Relaxed structures from a DFT study of As on P's site at the intrinsic stacking fault on (111) in AlP (F-43m)

They can include metastable forms, forms that only their symmetry keeps from distorting, and reference structures, such as a clean host or a free molecule. Many lattices were held, and may come from another functional. Learned potentials proposed many of the starting structures, and made any amorphous part.

A periodic cell with the fault and a point defect at one site (96 Al, 1 As and 95 P atoms), relaxed in r2SCAN:
192
Lattice="11.6084 -6.7021 0 0 13.4042 0 0 0 25.2968" pbc="T T T"
Al 3.918 -0.028 0.009
Al 1.935 3.409 0.009
Al 11.558 6.673 0.009
P 5.807 -3.352 2.36
P 9.673 -3.35 2.359
P 3.878 -0.005 2.374
P 7.741 -0.001 2.36
P 1.935 3.361 2.374
P 5.804 3.351 2.359
P 9.671 3.351 2.359
P 0 6.706 2.359
P 3.869 6.705 2.36
P 7.736 6.701 2.36
P 11.6 6.698 2.374
P 1.934 10.054 2.359
Al 7.74 -4.47 3.148
Al 11.607 -4.467 3.149
Al 9.676 -1.116 3.148
Al 3.871 2.235 3.15
Al 7.738 2.232 3.149
Al 11.607 2.236 3.148
Al 5.802 5.585 3.149
Al 3.87 8.938 3.149
Al 1.935 12.286 3.15
Al 5.811 -1.121 3.158
Al 1.935 5.593 3.157
Al 9.667 5.582 3.157
P 7.739 -4.468 5.519
P 1.935 -1.117 5.52
P 5.808 -1.119 5.525
P 9.675 -1.116 5.519
P -0.001 2.235 5.52
P 3.87 2.235 5.52
P 7.738 2.234 5.519
P 1.935 5.59 5.525
P 5.803 5.586 5.519
P 9.67 5.584 5.525
P 0 8.938 5.519
P 3.87 8.938 5.519
Al 9.674 -5.585 6.308
Al 3.87 -2.233 6.309
Al 7.742 -2.235 6.31
Al 1.934 1.118 6.306
Al 5.804 1.117 6.309
Al 9.674 1.118 6.307
Al 0 4.469 6.308
Al 3.869 4.469 6.309
Al 7.736 4.467 6.31
Al 1.935 7.824 6.31
Al 5.804 7.82 6.307
Al 0 11.171 6.308
P 9.673 -5.584 8.677
P 3.87 -2.233 8.678
P 7.741 -2.234 8.679
P 1.935 1.118 8.676
P 5.805 1.118 8.678
P 9.674 1.118 8.676
P 0 4.469 8.677
P 3.87 4.469 8.678
P 7.738 4.468 8.679
P 1.935 7.822 8.679
P 5.804 7.82 8.677
P 0 11.171 8.677
Al 5.805 -3.35 9.472
Al 9.675 -3.351 9.473
Al 0 0.001 9.471
Al 3.869 0.001 9.471
Al 7.74 0.001 9.471
Al 1.935 3.352 9.471
Al 5.803 3.351 9.473
Al 9.674 3.352 9.471
Al 0 6.703 9.471
Al 3.87 6.703 9.472
Al 7.739 6.703 9.472
Al 1.935 10.055 9.473
P 5.805 -3.351 11.848
P 9.674 -3.35 11.848
P 0 0.001 11.847
P 3.87 0.001 11.847
P 7.74 0.001 11.847
P 1.935 3.352 11.847
P 5.804 3.352 11.849
P 9.674 3.351 11.847
P 0 6.703 11.847
P 3.87 6.703 11.848
P 7.739 6.703 11.848
P 1.935 10.054 11.848
Al 9.674 -5.585 12.64
Al 3.87 -2.233 12.641
Al 7.739 -2.233 12.64
Al 1.935 1.118 12.64
Al 5.805 1.117 12.64
Al 9.674 1.118 12.641
Al 0.001 4.469 12.64
Al 3.869 4.469 12.64
Al 7.74 4.469 12.64
Al 1.935 7.82 12.64
Al 5.805 7.82 12.642
Al 0 11.171 12.64
P 9.674 -5.584 15.016
P 3.87 -2.234 15.017
P 7.738 -2.232 15.016
P 1.935 1.118 15.016
P 5.805 1.118 15.017
P 9.674 1.118 15.018
P 0 4.469 15.016
P 3.87 4.469 15.016
P 7.741 4.47 15.016
P 1.936 7.818 15.016
P 5.805 7.82 15.018
P 0 11.171 15.016
Al 5.804 -3.35 15.805
Al 9.673 -3.349 15.8
Al 0 0.001 15.803
Al 3.87 0.001 15.803
Al 7.739 0.001 15.805
Al 1.935 3.352 15.803
Al 5.807 3.353 15.8
Al 9.675 3.352 15.804
Al 0 6.703 15.804
Al 3.87 6.703 15.805
Al 7.74 6.703 15.805
Al 1.935 10.052 15.801
P 5.804 -3.351 18.174
P 9.67 -3.348 18.168
P 0 0 18.172
P 3.87 0 18.172
P 7.739 0.001 18.174
P 1.935 3.352 18.172
P 5.809 3.353 18.169
P 9.674 3.352 18.174
P 0 6.702 18.174
P 3.87 6.702 18.174
P 7.74 6.703 18.174
P 1.935 10.049 18.169
Al 7.739 -4.467 18.962
Al 11.604 -4.465 18.953
Al 5.804 -1.116 18.963
Al 9.674 -1.116 18.962
Al 3.875 2.237 18.954
Al 7.74 2.235 18.963
Al 1.935 5.585 18.962
Al 5.805 5.586 18.963
Al 9.675 5.586 18.962
Al 0 8.936 18.962
Al 3.87 8.936 18.963
Al 1.935 12.282 18.954
P 7.739 -4.468 21.333
P 11.6 -4.462 21.32
P 5.806 -1.118 21.334
P 9.674 -1.117 21.333
P 3.878 2.239 21.321
P 7.739 2.234 21.333
P 1.935 5.587 21.333
P 5.804 5.585 21.333
P 9.672 5.585 21.333
P 0 8.937 21.333
P 3.869 8.936 21.333
P 1.935 12.278 21.321
Al 3.872 -2.234 22.122
Al 7.741 -2.235 22.124
Al 1.935 1.117 22.065
Al 5.805 1.115 22.122
Al 9.674 1.117 22.122
Al 0.001 4.47 22.122
Al 3.869 4.47 22.122
Al 7.738 4.468 22.124
Al 11.606 4.468 22.122
Al 1.934 7.821 22.124
Al 5.804 7.819 22.122
Al 9.673 7.818 22.122
P 7.741 -2.235 24.494
P 11.6 -2.22 24.494
As 1.934 1.117 24.497
P 5.821 1.117 24.494
P 9.673 1.117 24.492
P 3.878 4.484 24.494
P 7.736 4.467 24.494
P 11.599 4.453 24.494
P 1.935 7.822 24.494
P 5.804 7.819 24.492
P 9.657 7.819 24.493
P 3.878 11.156 24.494
Al 9.674 -3.351 25.286
Al 7.747 -0.003 25.285
Al 11.607 0.009 25.285
Al 9.666 3.345 25.285
Al 5.803 3.351 25.286
Al 3.871 6.712 25.285
Al 7.73 6.699 25.285
Al 5.811 10.047 25.285
Al 1.935 10.055 25.286
